Relaxed structures: MnAuSe4

The amount of Cd in MnAuSe4 was varied, by putting it in place of one Mn atom in cells of 48 and 24 atoms. In each cell the atoms and the lattice relaxed.

Cd substituting for Mn in MnAuSe4 (P2/m), 12.5% Cd, spin-polarized, relaxed in PBEsol:
{"group": "C2/m", "cell": {"a": 13.999, "b": 14.699, "c": 11.91, "beta": 124.65}, "sites": [["Au", "4h", 0, 0.1235, 0.5], ["Au", "4h", 0, 0.3747, 0.5], ["Au", "8j", 0.2492, 0.1254, 0.9945], ["Cd", "2a", 0, 0, 0], ["Mn", "2b", 0, 0.5, 0], ["Mn", "4f", 0.25, 0.25, 0.5], ["Mn", "4g", 0, 0.2578, 0], ["Mn", "4i", 0.2482, 0.5, 0.5053], ["Se", "4i", 0.1015, 0.5, 0.895], ["Se", "4i", 0.1085, 0, 0.868], ["Se", "4i", 0.1483, 0.5, 0.6136], ["Se", "4i", 0.1509, 0, 0.602], ["Se", "8j", 0.1, 0.2522, 0.8891], ["Se", "8j", 0.1225, 0.3752, 0.3559], ["Se", "8j", 0.1239, 0.1262, 0.3477], ["Se", "8j", 0.1278, 0.3797, 0.1492], ["Se", "8j", 0.141, 0.1439, 0.1551], ["Se", "8j", 0.1478, 0.248, 0.6075]]}

Cd substituting for Mn in MnAuSe4 (P2/m), 25% Cd, spin-polarized, relaxed in PBEsol:
{"group": "C2/m", "cell": {"a": 9.836, "b": 14.911, "c": 8.475, "beta": 124.4}, "sites": [["Au", "8j", 0.2468, 0.3752, 0.4943], ["Cd", "2a", 0, 0, 0], ["Mn", "2b", 0, 0.5, 0], ["Mn", "4g", 0, 0.2534, 0], ["Se", "4i", 0.045, 0.5, 0.3054], ["Se", "4i", 0.0516, 0, 0.3463], ["Se", "8j", 0.0487, 0.2491, 0.3137], ["Se", "8j", 0.1989, 0.3764, 0.0981], ["Se", "8j", 0.2208, 0.1424, 0.1279]]}
